Relaxed structures: Im-3m Li(111) on Fm-3m Ir(111)

4 cells of Li(111) on 13 of Ir(111), with [01-1] along [3-41]; the film is strained by −0.5% and −0.5% in the plane and +0.4% along its normal. The learned potential PET-MAD placed the film on the substrate, for up to three pairs of terminations. DFT then relaxed up to 6 Å on each side of the interface, with the rest of the substrate held and the rest of the film rigid, and the same atoms of each slab alone.

The interface (Ir78Li48), relaxed in r2SCAN+rVV10:
126
Lattice="-2.71 9.3879 0 -6.7751 -7.0409 0 0 0 36" pbc="T T F"
Ir -6.771 -3.913 6.572
Ir -4.061 -3.913 6.572
Ir -8.126 -1.566 6.572
Ir -5.416 -1.566 6.572
Ir -2.706 -1.566 6.572
Ir -6.771 0.781 6.572
Ir -4.061 0.781 6.572
Ir -1.351 0.781 6.572
Ir -8.126 3.128 6.572
Ir -5.416 3.128 6.572
Ir -2.706 3.128 6.572
Ir -4.061 5.475 6.572
Ir -2.706 7.822 6.572
Ir -6.772 -5.478 8.736
Ir -5.417 -3.131 8.736
Ir -6.772 -0.784 8.736
Ir -4.062 -0.784 8.736
Ir -1.352 -0.784 8.736
Ir -8.127 1.563 8.736
Ir -5.417 1.563 8.736
Ir -2.707 1.563 8.736
Ir -6.772 3.91 8.736
Ir -4.062 3.91 8.736
Ir -1.352 3.91 8.736
Ir -5.417 6.257 8.736
Ir -2.707 6.257 8.736
Ir -5.42 -4.694 10.938
Ir -6.775 -2.347 10.938
Ir -4.065 -2.347 10.938
Ir -8.13 0 10.938
Ir -5.42 0 10.938
Ir -2.71 0 10.938
Ir 0 0 10.938
Ir -6.775 2.347 10.938
Ir -4.065 2.347 10.938
Ir -1.355 2.347 10.938
Ir -5.42 4.694 10.938
Ir -2.71 4.694 10.938
Ir -4.065 7.041 10.938
Ir -6.769 -3.903 13.155
Ir -4.059 -3.903 13.156
Ir -8.126 -1.556 13.153
Ir -5.415 -1.556 13.152
Ir -2.704 -1.557 13.152
Ir -6.771 0.79 13.153
Ir -4.06 0.791 13.153
Ir -1.349 0.79 13.151
Ir -8.125 3.138 13.153
Ir -5.414 3.139 13.152
Ir -2.704 3.139 13.153
Ir -4.059 5.487 13.154
Ir -2.704 7.83 13.154
Ir -6.778 -5.474 15.367
Ir -5.419 -3.123 15.37
Ir -6.781 -0.778 15.367
Ir -4.062 -0.781 15.363
Ir -1.353 -0.783 15.367
Ir -8.128 1.564 15.37
Ir -5.423 1.568 15.364
Ir -2.709 1.57 15.365
Ir -6.773 3.913 15.367
Ir -4.062 3.92 15.365
Ir -1.357 3.916 15.369
Ir -5.419 6.265 15.373
Ir -2.711 6.261 15.381
Ir -5.422 -4.699 17.547
Ir -5.417 -0.008 17.541
Ir -2.712 0 17.545
Ir -4.072 2.347 17.54
Ir -6.786 -2.352 17.553
Ir -4.065 -2.347 17.567
Ir -8.135 0.001 17.582
Ir -9.481 2.339 17.552
Ir -6.781 2.342 17.566
Ir -1.358 2.349 17.562
Ir -5.424 4.695 17.552
Ir -2.709 4.688 17.582
Ir -4.069 7.035 17.582
Li -6.75 -5.487 19.607
Li -5.451 -3.163 19.601
Li -6.723 -0.796 19.617
Li -3.995 -0.735 19.639
Li -1.345 -0.749 19.624
Li -5.402 1.495 19.597
Li -2.774 1.616 19.608
Li -6.773 3.942 19.624
Li -4.114 3.903 19.63
Li -8.143 1.592 19.738
Li -1.32 3.9 19.748
Li -5.449 6.236 19.712
Li -2.705 6.25 19.741
Li -4.757 -1.967 21.965
Li -1.513 1.251 21.961
Li -6.036 2.481 21.969
Li -5.473 -4.867 22.288
Li -1.726 -1.73 22.369
Li -7.293 -0.292 22.38
Li -3.296 3.704 22.386
Li -4.109 0.614 23.174
Li -5.592 5.213 23.339
Li -7.391 -3.032 23.354
Li -8.814 1.92 23.367
Li -4.786 -2.16 24.658
Li -1.398 1.36 24.658
Li -6.141 2.534 24.658
Li -2.753 6.054 24.658
Li -5.462 -4.892 25.533
Li -2.075 -1.372 25.533
Li -6.817 -0.198 25.533
Li -3.43 3.322 25.533
Li -7.496 -2.933 26.667
Li -4.109 0.587 26.667
Li -8.851 1.76 26.667
Li -5.464 5.281 26.667
Li -4.786 -2.154 27.692
Li -1.398 1.366 27.692
Li -6.141 2.54 27.692
Li -2.753 6.06 27.692
Li -5.466 -4.886 28.354
Li -2.079 -1.366 28.354
Li -6.821 -0.192 28.354
Li -3.434 3.328 28.354
Li -7.498 -2.929 29.71
Li -4.11 0.592 29.71
Li -8.853 1.765 29.71
Li -5.465 5.286 29.71

The strained slab of Im-3m Li(111) alone (Li48), relaxed in r2SCAN+rVV10:
48
Lattice="-2.71 9.3879 0 -6.7751 -7.0409 0 0 0 25.6" pbc="T T F"
Li -4.782 -2.174 7.113
Li -1.395 1.347 7.113
Li -6.137 2.521 7.113
Li -2.75 6.041 7.113
Li -5.461 -4.915 8.366
Li -2.073 -1.395 8.366
Li -6.816 -0.221 8.366
Li -3.428 3.299 8.366
Li -7.493 -2.957 9.076
Li -4.106 0.563 9.076
Li -8.848 1.737 9.076
Li -5.461 5.257 9.076
Li -4.783 -2.172 10.194
Li -1.395 1.349 10.194
Li -6.138 2.522 10.194
Li -2.75 6.043 10.194
Li -5.462 -4.913 11.276
Li -2.074 -1.393 11.276
Li -6.817 -0.219 11.276
Li -3.429 3.301 11.276
Li -7.495 -2.956 12.204
Li -4.107 0.565 12.204
Li -8.85 1.738 12.204
Li -5.462 5.259 12.204
Li -4.785 -2.173 13.316
Li -1.397 1.347 13.316
Li -6.14 2.521 13.316
Li -2.752 6.041 13.316
Li -5.461 -4.905 14.192
Li -2.074 -1.384 14.192
Li -6.816 -0.211 14.192
Li -3.429 3.31 14.192
Li -7.496 -2.946 15.325
Li -4.108 0.574 15.325
Li -8.851 1.748 15.325
Li -5.463 5.268 15.325
Li -4.785 -2.167 16.35
Li -1.397 1.353 16.35
Li -6.14 2.527 16.35
Li -2.752 6.047 16.35
Li -5.466 -4.899 17.013
Li -2.078 -1.379 17.013
Li -6.821 -0.205 17.013
Li -3.433 3.315 17.013
Li -7.497 -2.941 18.368
Li -4.109 0.579 18.368
Li -8.852 1.753 18.368
Li -5.464 5.273 18.368
